Relaxed structures from a DFT study of an adatom of Bi on free-standing monolayer 1T-SnS2

They can include metastable forms and reference structures, such as a clean host or a free molecule. Learned potentials proposed many of the starting structures, and made any amorphous part.

A slab (BiS72Sn36, net moment 1 μB), relaxed in HSE06:
109
Lattice="21.9573 0 0 -10.9787 19.0156 0 0 0 19" pbc="T T F"
S 2.033 1.197 7.105
S 19.925 1.198 7.105
S 5.582 1.094 7.234
S 16.377 1.094 7.235
S 0 4.278 7.232
S 10.979 16.535 7.161
S 9.17 1.059 7.317
S 12.788 1.059 7.317
S 7.341 4.242 7.31
S 10.979 4.223 7.328
S 14.617 4.242 7.31
S 3.684 4.27 7.282
S 18.273 4.27 7.282
S -1.832 7.429 7.293
S 1.832 7.429 7.293
S 5.5 7.403 7.32
S 9.15 7.381 7.333
S 12.807 7.381 7.333
S 16.458 7.404 7.319
S 7.31 10.526 7.326
S 10.979 10.508 7.319
S 14.648 10.527 7.326
S -3.663 10.572 7.32
S 0 10.583 7.316
S 3.663 10.572 7.32
S 9.123 13.633 7.298
S 12.834 13.633 7.298
S -5.482 13.731 7.314
S -1.829 13.738 7.323
S 1.829 13.738 7.323
S 5.483 13.73 7.314
S -7.351 16.901 7.32
S -3.658 16.895 7.311
S 0 16.905 7.326
S 3.659 16.895 7.311
S 7.351 16.9 7.32
Sn 0 0.027 8.352
Sn 3.735 0.095 8.587
Sn 18.225 0.095 8.59
Sn -1.821 3.198 8.683
Sn 1.821 3.198 8.684
Sn 5.501 3.202 8.734
Sn 16.457 3.201 8.735
Sn 0 6.355 8.725
Sn 9.18 15.738 8.706
Sn 12.777 15.738 8.707
Sn 7.338 0.002 8.751
Sn 10.979 0.001 8.777
Sn 14.621 0.002 8.751
Sn 9.152 3.169 8.776
Sn 12.806 3.169 8.776
Sn 7.319 6.338 8.783
Sn 10.979 6.327 8.79
Sn 14.639 6.338 8.782
Sn -3.658 6.354 8.751
Sn 3.659 6.354 8.751
Sn -5.483 9.498 8.776
Sn -1.828 9.517 8.761
Sn 1.828 9.517 8.761
Sn 5.483 9.498 8.777
Sn 9.142 9.479 8.788
Sn 12.815 9.479 8.788
Sn 7.307 12.635 8.769
Sn 10.979 12.598 8.755
Sn 14.651 12.635 8.769
Sn -3.659 12.679 8.769
Sn 0 12.682 8.774
Sn 3.66 12.679 8.769
Sn -5.496 15.843 8.76
Sn -1.832 15.845 8.77
Sn 1.833 15.845 8.77
Sn 5.497 15.843 8.76
S 3.658 2.105 10.138
S 18.3 2.106 10.139
S 0 2.208 10.118
S 7.309 2.118 10.202
S 10.979 2.109 10.23
S 14.649 2.118 10.202
S -1.832 5.287 10.17
S 1.832 5.287 10.171
S 5.49 5.277 10.217
S 9.146 5.271 10.234
S 12.812 5.271 10.234
S 16.468 5.278 10.217
S 7.312 8.438 10.24
S 10.979 8.431 10.24
S 14.646 8.438 10.239
S -3.654 8.455 10.219
S 0 8.455 10.204
S 3.655 8.455 10.219
S -5.482 11.61 10.227
S -1.832 11.626 10.222
S 1.832 11.626 10.222
S 5.483 11.61 10.227
S 9.15 11.58 10.23
S 12.807 11.58 10.23
S 10.978 14.705 10.215
S -7.329 14.763 10.191
S -3.669 14.798 10.221
S 0 14.796 10.225
S 3.67 14.798 10.221
S 7.329 14.762 10.191
S -9.064 17.821 10.249
S 9.063 17.821 10.248
S -5.527 17.991 10.154
S -1.836 17.96 10.222
S 1.837 17.96 10.222
S 5.527 17.99 10.155
Bi 10.979 17.957 11.895

A slab (BiS72Sn36, net moment 1 μB), relaxed in HSE06:
109
Lattice="21.9573 0 0 -10.9787 19.0156 0 0 0 19" pbc="T T F"
S 5.482 1.061 7.592
S 9.153 1.056 7.589
S 3.651 4.221 7.613
S 7.31 4.227 7.589
S 10.988 4.224 7.602
S -1.835 7.386 7.603
S 1.829 7.388 7.594
S 5.485 7.389 7.591
S 9.143 7.394 7.584
S 12.804 7.385 7.579
S 16.473 7.392 7.594
S -3.662 10.569 7.56
S 0.008 10.568 7.568
S 3.661 10.57 7.593
S 7.322 10.575 7.605
S 10.967 10.567 7.58
S 14.643 10.567 7.555
S -5.486 13.729 7.56
S -1.825 13.736 7.566
S 1.836 13.738 7.606
S 12.807 13.741 7.596
S -7.331 16.903 7.603
S -3.652 16.907 7.566
S 0.006 16.906 7.604
S 1.813 1.04 7.675
S 12.825 1.055 7.67
S 16.363 1.109 7.682
S 20.236 1.12 7.699
S -0.024 4.218 7.676
S 14.638 4.224 7.659
S 18.314 4.217 7.721
S 9.149 13.735 7.663
S 5.495 13.752 7.674
S 7.31 16.784 7.685
S 3.689 16.918 7.726
S 10.981 16.919 7.724
Sn 18.294 -0.002 8.609
Sn 9.139 3.175 9.048
Sn 7.315 6.338 9.039
Sn 10.967 6.343 9.043
Sn -5.493 9.521 9.014
Sn -1.831 9.521 9.022
Sn 1.825 9.51 9.033
Sn 9.146 9.497 9.045
Sn 12.81 9.509 9.019
Sn -7.309 12.668 9.015
Sn -3.659 12.678 9.007
Sn -0.008 12.673 9.025
Sn -5.478 15.84 9.021
Sn -1.838 15.843 9.023
Sn -3.661 19.012 9.03
Sn 1.848 3.18 9.108
Sn 5.491 3.173 9.053
Sn 12.781 3.187 9.096
Sn 3.663 6.339 9.055
Sn -3.664 6.385 9.09
Sn 0.012 6.375 9.068
Sn 14.618 6.38 9.053
Sn 5.489 9.499 9.052
Sn 3.637 12.647 9.068
Sn 7.321 12.647 9.1
Sn 11.005 12.64 9.056
Sn -9.11 15.82 9.091
Sn 1.798 15.829 9.098
Sn -7.281 19.008 9.067
Sn -0.039 19.013 9.064
Sn -1.806 3.261 9.217
Sn 16.43 3.266 9.201
Sn 5.432 15.778 9.215
Sn 9.215 15.766 9.206
Sn -10.886 18.992 9.217
Sn 3.57 19.002 9.211
S 3.688 2.108 10.528
S 7.312 2.107 10.493
S 10.955 2.117 10.52
S 1.839 5.309 10.529
S 5.494 5.285 10.499
S 9.138 5.292 10.494
S 12.79 5.307 10.515
S 3.65 8.45 10.495
S 7.322 8.438 10.495
S 10.975 8.45 10.485
S -3.671 8.496 10.499
S 0.007 8.482 10.495
S 14.63 8.483 10.483
S -5.484 11.624 10.466
S -1.839 11.631 10.472
S 1.804 11.598 10.496
S 5.48 11.6 10.524
S 9.162 11.592 10.518
S 12.831 11.598 10.485
S -7.286 14.76 10.499
S -3.655 14.779 10.471
S -0.043 14.768 10.505
S -1.862 17.95 10.493
S -5.459 17.952 10.494
S -0.005 2.112 10.619
S 14.603 2.123 10.605
S -1.79 5.399 10.574
S 16.413 5.413 10.566
S 3.597 14.691 10.577
S 11.068 14.678 10.57
S 7.308 14.759 10.61
S -9.025 17.935 10.575
S 1.71 17.957 10.575
S 5.064 17.717 10.848
S 18.29 2.636 10.876
S 9.603 17.693 10.885
Bi 18.355 0.026 11.445

A slab (BiS72Sn36, charge -1), relaxed in HSE06:
109
Lattice="21.9573 0 0 -10.9787 19.0156 0 0 0 19" pbc="T T F"
S 6.973 16.817 7.452
S -1.852 7.364 7.63
S 1.833 7.37 7.584
S 5.518 7.397 7.613
S -3.684 10.544 7.609
S -0.028 10.536 7.558
S 3.647 10.537 7.568
S -5.507 13.729 7.646
S -1.865 13.724 7.586
S 1.782 13.712 7.573
S 5.461 13.688 7.644
S -3.663 16.908 7.633
S -0.036 16.902 7.628
S 5.509 1.067 7.676
S 9.169 1.07 7.658
S 12.844 1.061 7.744
S -0.006 4.2 7.707
S 3.692 4.228 7.651
S 7.351 4.233 7.655
S 11.017 4.227 7.695
S 9.179 7.413 7.669
S 12.823 7.391 7.69
S 16.473 7.363 7.684
S 7.345 10.591 7.673
S 10.985 10.6 7.717
S 14.632 10.564 7.662
S 12.802 13.768 7.745
S -7.294 16.903 7.739
S 3.567 16.898 7.708
S 1.839 1.06 7.827
S 16.418 1.115 7.832
S 14.675 4.197 7.778
S 18.313 4.166 7.824
S 9.153 13.769 7.83
S 20.273 1.048 7.875
S 11.16 17.062 7.892
Sn 7.337 18.823 8.682
Sn -1.834 9.502 9.037
Sn 1.824 9.497 9.009
Sn 3.62 12.634 9.034
Sn -0.022 12.656 9.007
Sn 7.339 -0.001 9.104
Sn 5.528 3.185 9.121
Sn 9.169 3.181 9.123
Sn 0.025 6.357 9.072
Sn 3.688 6.354 9.062
Sn 7.343 6.357 9.095
Sn 10.986 6.351 9.136
Sn 5.495 9.511 9.058
Sn 9.153 9.536 9.141
Sn 12.805 9.525 9.133
Sn 16.462 9.511 9.093
Sn -3.673 12.67 9.053
Sn 14.631 12.685 9.128
Sn -5.472 15.849 9.118
Sn -1.849 15.837 9.057
Sn 1.769 15.807 9.087
Sn -0.027 19.001 9.119
Sn 3.728 0.005 9.185
Sn 1.898 3.2 9.163
Sn 12.811 3.166 9.195
Sn -3.645 6.352 9.155
Sn 14.636 6.354 9.16
Sn 7.3 12.695 9.179
Sn 10.972 12.716 9.222
Sn 5.403 15.755 9.153
Sn -1.755 3.216 9.282
Sn 16.466 3.198 9.322
Sn -9.115 15.857 9.269
Sn 3.585 18.94 9.259
Sn 9.154 15.905 9.447
Sn -10.834 19.006 9.477
S 1.88 5.345 10.542
S 5.516 5.313 10.538
S 7.314 8.443 10.547
S -3.646 8.481 10.545
S 0.013 8.473 10.488
S 3.648 8.45 10.488
S -5.469 11.613 10.541
S -1.833 11.608 10.482
S 1.782 11.573 10.468
S 5.426 11.55 10.525
S -0.06 14.745 10.504
S 3.519 14.663 10.526
S -3.641 14.77 10.528
S -1.85 17.942 10.548
S 7.355 2.124 10.562
S 10.965 2.111 10.594
S 3.751 2.161 10.612
S 9.155 5.293 10.568
S 12.805 5.293 10.613
S -1.76 5.395 10.611
S 10.983 8.447 10.586
S 14.649 8.468 10.577
S 9.132 11.594 10.637
S 12.84 11.593 10.603
S -7.238 14.768 10.618
S 1.684 17.928 10.608
S -5.398 17.969 10.593
S 14.625 2.089 10.695
S 0.119 2.256 10.712
S 16.456 5.362 10.656
S 7.011 14.637 10.729
S 11.138 14.705 10.766
S 5.018 17.631 10.818
S -8.9 17.971 10.771
S 18.382 2.573 10.963
S 9.85 18.19 11.485
Bi 7.45 19.004 11.548

A slab (BiS72Sn36, net moment 1 μB), relaxed in HSE06:
109
Lattice="21.9573 0 0 -10.9787 19.0156 0 0 0 19" pbc="T T F"
S 5.491 1.064 7.592
S 9.163 1.058 7.594
S 3.66 4.223 7.613
S 7.319 4.229 7.594
S 10.995 4.225 7.609
S -1.827 7.386 7.596
S 1.839 7.39 7.592
S 5.494 7.391 7.596
S 9.151 7.396 7.591
S 12.81 7.385 7.581
S 16.479 7.391 7.59
S -3.654 10.57 7.551
S 0.019 10.571 7.564
S 3.671 10.572 7.597
S 7.329 10.576 7.614
S 10.972 10.568 7.584
S 14.649 10.568 7.55
S -5.479 13.732 7.552
S -1.815 13.74 7.561
S 1.847 13.742 7.61
S 12.812 13.743 7.593
S -7.324 16.905 7.599
S -3.642 16.911 7.563
S 0.017 16.909 7.609
S 1.82 1.042 7.674
S 12.834 1.056 7.68
S 16.368 1.108 7.69
S 20.242 1.12 7.7
S -0.015 4.219 7.674
S 14.643 4.224 7.664
S 18.321 4.216 7.721
S 9.153 13.736 7.67
S 5.504 13.754 7.685
S 7.317 16.784 7.695
S 3.7 16.921 7.739
S 10.986 16.92 7.727
Sn 18.302 0 8.614
Sn 7.323 6.339 9.045
Sn 10.974 6.344 9.049
Sn -5.485 9.523 9.006
Sn -1.822 9.523 9.013
Sn 1.833 9.511 9.032
Sn 12.818 9.511 9.019
Sn -7.301 12.67 9.008
Sn -3.651 12.679 8.998
Sn 0 12.674 9.022
Sn -5.47 15.841 9.015
Sn -1.83 15.844 9.022
Sn -3.653 19.014 9.031
Sn 10.947 -0.001 9.072
Sn 1.856 3.182 9.106
Sn 5.499 3.174 9.055
Sn 9.146 3.176 9.055
Sn 12.788 3.189 9.104
Sn 3.671 6.341 9.056
Sn -3.656 6.387 9.085
Sn 0.02 6.377 9.063
Sn 14.626 6.382 9.055
Sn 5.496 9.499 9.058
Sn 9.154 9.499 9.052
Sn 3.645 12.648 9.076
Sn 7.328 12.647 9.11
Sn 11.013 12.642 9.059
Sn -9.102 15.822 9.089
Sn 1.806 15.831 9.106
Sn -7.273 19.01 9.064
Sn -1.798 3.263 9.216
Sn 16.436 3.268 9.206
Sn 5.44 15.779 9.228
Sn 9.222 15.767 9.213
Sn -10.878 18.993 9.218
Sn 3.577 19.004 9.224
S 3.695 2.109 10.527
S 7.318 2.107 10.495
S 10.962 2.119 10.528
S 1.845 5.31 10.527
S 5.5 5.286 10.502
S 9.145 5.293 10.501
S 12.798 5.31 10.52
S 7.329 8.439 10.503
S -3.662 8.499 10.491
S 0.013 8.484 10.49
S 3.655 8.45 10.497
S 10.985 8.452 10.49
S 14.64 8.486 10.481
S -5.475 11.626 10.458
S -1.833 11.632 10.464
S 1.809 11.599 10.497
S 5.487 11.6 10.533
S 9.172 11.593 10.525
S 12.842 11.601 10.483
S -7.276 14.761 10.494
S -3.648 14.778 10.465
S -0.037 14.767 10.506
S -1.857 17.949 10.495
S -5.451 17.951 10.491
S 0.004 2.115 10.618
S 14.61 2.127 10.614
S -1.782 5.403 10.57
S 16.422 5.418 10.566
S 3.603 14.691 10.587
S 11.078 14.679 10.572
S 7.317 14.759 10.621
S -9.016 17.936 10.573
S 1.716 17.958 10.585
S 18.299 2.64 10.879
S 5.075 17.72 10.86
S 9.611 17.695 10.888
Bi 18.365 0.032 11.45

A slab (BiS72Sn36, charge +2, net moment 1 μB), relaxed in rev-vdW-DF2:
109
Lattice="22.0974 0 0 -11.0487 19.1369 0 0 0 19" pbc="T T F"
S 3.763 4.294 7.138
S 14.654 4.298 7.118
S 9.212 13.731 7.137
S 5.524 1.056 7.232
S 9.209 1.053 7.225
S 12.894 1.056 7.218
S 7.383 4.251 7.195
S 11.034 4.252 7.188
S 1.84 7.44 7.226
S 9.21 7.441 7.187
S 16.582 7.443 7.218
S 5.536 7.453 7.195
S 12.884 7.456 7.188
S -3.676 10.63 7.245
S 0.001 10.629 7.245
S 3.68 10.634 7.226
S 7.362 10.616 7.195
S 11.059 10.618 7.195
S 14.742 10.636 7.225
S 1.844 13.822 7.245
S 5.526 13.824 7.226
S 12.896 13.825 7.232
S 0.005 17.006 7.245
S 1.812 1.054 7.275
S 16.611 1.053 7.255
S -0.016 4.224 7.267
S 18.443 4.225 7.255
S -1.836 7.415 7.255
S -5.521 13.824 7.25
S -1.838 13.82 7.251
S -7.385 17.022 7.268
S -3.683 17.007 7.251
S 3.709 17.02 7.255
S 7.383 17.039 7.267
S 11.042 17.042 7.275
S 20.263 1.06 7.398
Sn 2.009 3.282 8.583
Sn 16.411 3.283 8.554
Sn 9.211 15.757 8.582
Sn 5.583 3.194 8.689
Sn 9.211 3.189 8.699
Sn 12.839 3.194 8.674
Sn -1.839 3.262 8.739
Sn -3.7 6.417 8.732
Sn 0.023 6.416 8.74
Sn 3.719 6.421 8.687
Sn 7.381 6.384 8.683
Sn 11.041 6.384 8.678
Sn 14.703 6.421 8.674
Sn -5.522 9.582 8.717
Sn -1.838 9.58 8.737
Sn 1.846 9.582 8.72
Sn 5.529 9.566 8.701
Sn 9.211 9.553 8.682
Sn 12.893 9.566 8.698
Sn -7.35 12.747 8.724
Sn 3.674 12.748 8.72
Sn 7.347 12.706 8.686
Sn 11.074 12.706 8.689
Sn -3.675 12.758 8.738
Sn 0 12.758 8.737
Sn -9.179 15.908 8.75
Sn -5.509 15.939 8.746
Sn -1.838 15.941 8.738
Sn 1.834 15.939 8.736
Sn 5.504 15.91 8.739
Sn -3.665 19.129 8.724
Sn -0.01 19.129 8.717
Sn 3.642 19.133 8.732
Sn 7.305 19.1 8.739
Sn -10.98 19.098 8.754
Sn -7.317 19.132 8.75
S 7.371 2.13 10.199
S 11.056 2.13 10.191
S 3.693 2.155 10.178
S 14.733 2.158 10.156
S -1.842 5.317 10.233
S 1.872 5.305 10.173
S 5.529 5.316 10.165
S 9.213 5.321 10.173
S 12.896 5.313 10.153
S 16.547 5.299 10.156
S -3.691 8.501 10.222
S 0.012 8.503 10.226
S 3.689 8.501 10.198
S 7.375 8.5 10.176
S 11.048 8.498 10.173
S 14.733 8.497 10.191
S -5.522 11.689 10.219
S -1.838 11.693 10.228
S 1.847 11.692 10.218
S 5.531 11.692 10.197
S 9.21 11.691 10.164
S 12.89 11.689 10.199
S -7.366 14.872 10.234
S -3.676 14.881 10.231
S 0.004 14.883 10.227
S 3.692 14.875 10.226
S 7.391 14.864 10.172
S 11.029 14.862 10.177
S -9.2 18.07 10.248
S -5.513 18.081 10.235
S -1.835 18.075 10.219
S 1.842 18.084 10.222
S 5.524 18.074 10.233
S -0.023 2.115 10.373
S 18.436 2.115 10.359
S 9.207 18.101 10.372
Bi 20.25 1.068 11.882

A slab (BiS72Sn36, charge +1), relaxed in rev-vdW-DF2:
109
Lattice="22.0974 0 0 -11.0487 19.1369 0 0 0 19" pbc="T T F"
S 1.845 7.437 7.547
S 5.525 7.443 7.547
S 9.207 7.443 7.548
S 12.886 7.437 7.549
S -3.683 10.629 7.529
S 0.002 10.632 7.528
S 3.69 10.633 7.547
S 11.042 10.633 7.547
S 14.729 10.632 7.528
S -5.528 13.825 7.53
S -1.838 13.825 7.53
S -3.683 17.015 7.531
S 1.825 1.065 7.623
S 5.521 1.07 7.551
S 9.211 1.07 7.552
S 12.906 1.065 7.625
S 16.454 1.133 7.633
S 20.375 1.133 7.632
S -0.008 4.239 7.622
S 14.739 4.239 7.624
S 3.679 4.25 7.565
S 7.366 4.253 7.55
S 11.053 4.251 7.566
S -1.851 7.434 7.562
S 16.582 7.434 7.563
S 7.366 10.638 7.562
S 1.845 13.835 7.563
S 5.533 13.837 7.621
S 9.199 13.837 7.621
S 12.887 13.835 7.563
S 7.366 16.874 7.631
S -7.378 17.009 7.564
S 0.012 17.009 7.565
S 18.414 4.227 7.687
S 3.705 17.025 7.687
S 11.026 17.025 7.686
Sn 18.415 0.001 8.581
Sn 5.533 3.197 9.045
Sn 9.198 3.197 9.046
Sn 3.693 6.385 9.042
Sn 7.366 6.38 9.035
Sn 11.038 6.385 9.044
Sn -5.526 9.582 9.019
Sn -1.84 9.582 9.019
Sn 1.839 9.571 9.022
Sn 5.525 9.559 9.041
Sn 9.206 9.559 9.042
Sn 12.893 9.571 9.023
Sn -7.356 12.752 9.02
Sn -3.683 12.759 9.009
Sn -0.01 12.752 9.019
Sn -5.513 15.943 9.022
Sn -1.853 15.943 9.022
Sn -3.683 19.135 9.027
Sn 1.874 3.21 9.088
Sn 12.857 3.21 9.09
Sn -3.683 6.425 9.087
Sn 0.018 6.419 9.055
Sn 14.714 6.419 9.057
Sn 3.659 12.724 9.055
Sn 7.366 12.721 9.086
Sn 11.073 12.725 9.055
Sn -9.168 15.926 9.087
Sn 1.802 15.926 9.088
Sn -7.324 19.134 9.058
Sn -0.042 19.134 9.059
Sn -1.802 3.278 9.188
Sn 16.534 3.278 9.189
Sn 5.468 15.871 9.188
Sn 9.263 15.871 9.188
Sn -10.954 19.128 9.188
Sn 3.588 19.128 9.189
S 7.365 2.122 10.523
S 1.857 5.334 10.548
S 5.53 5.321 10.526
S 9.201 5.321 10.527
S 12.875 5.335 10.55
S -3.683 8.547 10.532
S 0.007 8.538 10.52
S 3.678 8.51 10.519
S 7.366 8.501 10.524
S 11.053 8.51 10.52
S 14.725 8.539 10.521
S -5.519 11.699 10.504
S -1.847 11.699 10.503
S 1.818 11.674 10.52
S 5.518 11.674 10.546
S 9.214 11.674 10.547
S 12.914 11.674 10.521
S -7.331 14.865 10.534
S -3.683 14.878 10.505
S -0.035 14.864 10.534
S -5.494 18.064 10.524
S -1.872 18.064 10.524
S 0.012 2.135 10.626
S 3.705 2.133 10.55
S 11.026 2.132 10.551
S 14.719 2.135 10.627
S -1.798 5.417 10.594
S 16.53 5.417 10.594
S 3.618 14.797 10.594
S 11.114 14.798 10.593
S 7.366 14.871 10.625
S -9.099 18.062 10.595
S 1.734 18.062 10.596
S 18.415 2.645 10.886
S 5.075 17.816 10.885
S 9.657 17.816 10.884
Bi 18.415 0.002 11.472

A slab (BiS72Sn36, net moment 1 μB), relaxed in rev-vdW-DF2:
109
Lattice="22.0974 0 0 -11.0487 19.1369 0 0 0 19" pbc="T T F"
S 5.515 1.069 7.55
S -3.682 10.627 7.541
S -0.004 10.622 7.539
S 14.726 10.623 7.539
S -5.521 13.823 7.538
S -1.85 13.819 7.537
S -3.688 17.003 7.533
S 1.84 1.068 7.617
S 9.213 1.071 7.551
S 12.888 1.061 7.618
S 16.461 1.136 7.624
S 20.363 1.131 7.617
S -0.003 4.242 7.622
S 3.676 4.245 7.567
S 11.049 4.244 7.568
S 14.74 4.241 7.625
S 7.367 4.256 7.554
S -1.844 7.437 7.57
S 1.837 7.438 7.556
S 5.529 7.447 7.557
S 9.2 7.444 7.557
S 12.892 7.44 7.557
S 16.573 7.434 7.571
S 3.689 10.632 7.559
S 7.361 10.634 7.574
S 11.043 10.633 7.559
S 1.845 13.832 7.571
S 5.517 13.834 7.628
S 9.208 13.839 7.63
S 12.882 13.83 7.571
S 7.368 16.872 7.637
S -7.373 17.007 7.566
S 0.008 17.005 7.567
S 18.405 4.22 7.679
S 3.692 17.004 7.682
S 11.023 17.003 7.68
Sn 18.414 0.002 8.578
Sn 5.533 3.195 9.047
Sn 9.198 3.195 9.048
Sn 7.365 6.38 9.043
Sn -5.526 9.577 9.031
Sn -1.842 9.577 9.031
Sn 1.837 9.569 9.035
Sn 12.892 9.569 9.034
Sn -0.013 12.749 9.03
Sn -7.357 12.751 9.03
Sn -3.685 12.756 9.02
Sn -5.515 15.942 9.026
Sn -1.856 15.941 9.027
Sn -3.684 19.133 9.028
Sn 1.872 3.206 9.09
Sn 12.859 3.203 9.091
Sn -3.683 6.415 9.095
Sn 0.016 6.414 9.062
Sn 3.691 6.383 9.051
Sn 11.039 6.382 9.051
Sn 14.714 6.413 9.063
Sn 5.524 9.56 9.054
Sn 9.205 9.561 9.054
Sn 3.656 12.725 9.066
Sn 7.363 12.728 9.099
Sn 11.071 12.726 9.066
Sn -9.171 15.927 9.092
Sn 1.799 15.924 9.092
Sn -7.324 19.133 9.057
Sn -0.045 19.131 9.058
Sn -1.803 3.272 9.184
Sn 16.535 3.271 9.188
Sn 5.462 15.872 9.195
Sn 9.264 15.874 9.196
Sn -10.952 19.127 9.181
Sn 3.582 19.124 9.185
S 7.368 2.128 10.526
S 5.537 5.319 10.533
S 9.194 5.316 10.532
S -3.68 8.548 10.544
S 0.005 8.533 10.531
S 3.681 8.513 10.531
S 7.363 8.497 10.535
S 11.054 8.513 10.531
S 14.721 8.533 10.531
S -5.514 11.696 10.516
S -1.855 11.693 10.516
S 1.822 11.672 10.533
S 12.907 11.67 10.532
S -7.328 14.872 10.542
S -3.687 14.877 10.513
S -0.036 14.87 10.542
S -5.5 18.063 10.526
S -1.869 18.065 10.527
S 0.022 2.146 10.625
S 3.705 2.129 10.55
S 11.02 2.127 10.551
S 14.719 2.146 10.629
S 1.852 5.328 10.554
S 12.879 5.331 10.555
S -1.787 5.409 10.6
S 16.518 5.405 10.601
S 5.506 11.67 10.56
S 9.222 11.674 10.56
S 3.607 14.793 10.602
S 11.111 14.795 10.603
S 7.37 14.883 10.639
S -9.087 18.063 10.597
S 1.717 18.055 10.598
S 18.414 2.625 10.871
S 5.065 17.81 10.905
S 9.654 17.817 10.887
Bi 7.348 19.104 11.467

A slab (BiS72Sn36, charge -1), relaxed in r2SCAN+rVV10:
109
Lattice="21.931 0 0 -10.9655 18.9928 0 0 0 19" pbc="T T F"
S 14.644 10.557 7.544
S 5.487 1.062 7.593
S 9.15 1.051 7.596
S 3.66 4.218 7.612
S 7.302 4.224 7.595
S 10.984 4.221 7.607
S 14.609 4.233 7.649
S -1.825 7.375 7.596
S 1.834 7.38 7.587
S 5.485 7.369 7.586
S 9.137 7.38 7.579
S 12.795 7.368 7.572
S 16.457 7.387 7.587
S -3.655 10.565 7.555
S 0.021 10.562 7.562
S 3.655 10.561 7.579
S 7.325 10.559 7.586
S 10.956 10.552 7.56
S -5.463 13.706 7.551
S -1.815 13.725 7.565
S 1.841 13.718 7.596
S 5.491 13.733 7.647
S 9.15 13.696 7.622
S 12.805 13.721 7.571
S 7.3 16.774 7.647
S -7.311 16.888 7.589
S -3.628 16.894 7.567
S 0.006 16.896 7.605
S 1.825 1.03 7.66
S 12.81 1.059 7.668
S 16.347 1.102 7.658
S 20.218 1.126 7.68
S -0.026 4.223 7.666
S 18.311 4.224 7.704
S 3.7 16.907 7.705
S 10.994 16.906 7.685
Sn 18.278 0.001 8.607
Sn -5.478 9.512 9.025
Sn -1.821 9.513 9.033
Sn 1.83 9.5 9.041
Sn 9.141 9.486 9.046
Sn 12.802 9.499 9.024
Sn 11 12.623 9.041
Sn -7.291 12.654 9.017
Sn -3.645 12.666 9.021
Sn 0.003 12.662 9.037
Sn -5.463 15.822 9.032
Sn -1.825 15.828 9.043
Sn 10.936 0.001 9.086
Sn 1.844 3.172 9.121
Sn 5.487 3.169 9.074
Sn 9.134 3.172 9.074
Sn 12.773 3.186 9.116
Sn 3.661 6.33 9.068
Sn 7.311 6.33 9.056
Sn 10.96 6.337 9.059
Sn -3.654 6.378 9.098
Sn 0.017 6.368 9.075
Sn 14.606 6.376 9.064
Sn 5.488 9.488 9.056
Sn 3.642 12.635 9.069
Sn 7.32 12.634 9.089
Sn -9.092 15.802 9.081
Sn 1.811 15.817 9.108
Sn -7.267 18.985 9.075
Sn -3.649 18.99 9.053
Sn -1.8 3.257 9.221
Sn 16.413 3.265 9.196
Sn 9.213 15.743 9.174
Sn 5.441 15.763 9.2
Sn -10.868 18.967 9.209
Sn 3.578 18.986 9.212
S 7.301 2.103 10.533
S 5.491 5.281 10.533
S 9.131 5.298 10.531
S 12.782 5.308 10.548
S 3.645 8.439 10.521
S 7.326 8.428 10.52
S 10.96 8.443 10.51
S -3.666 8.486 10.526
S 0.021 8.47 10.521
S 14.624 8.473 10.509
S -5.47 11.613 10.491
S -1.829 11.626 10.501
S 1.814 11.587 10.518
S 5.482 11.596 10.539
S 9.163 11.582 10.524
S 12.819 11.595 10.498
S -7.28 14.739 10.517
S -0.037 14.75 10.536
S -3.637 14.758 10.502
S -5.45 17.936 10.525
S -1.851 17.93 10.531
S -0.015 2.1 10.646
S 3.693 2.096 10.56
S 10.954 2.114 10.561
S 14.584 2.12 10.633
S 1.837 5.313 10.558
S -1.78 5.395 10.596
S 16.396 5.419 10.589
S 11.069 14.65 10.567
S 3.621 14.671 10.593
S 7.299 14.735 10.611
S -9.008 17.909 10.587
S 1.723 17.952 10.605
S 5.086 17.703 10.848
S 18.273 2.639 10.896
S 9.605 17.659 10.89
Bi 18.376 0.036 11.456
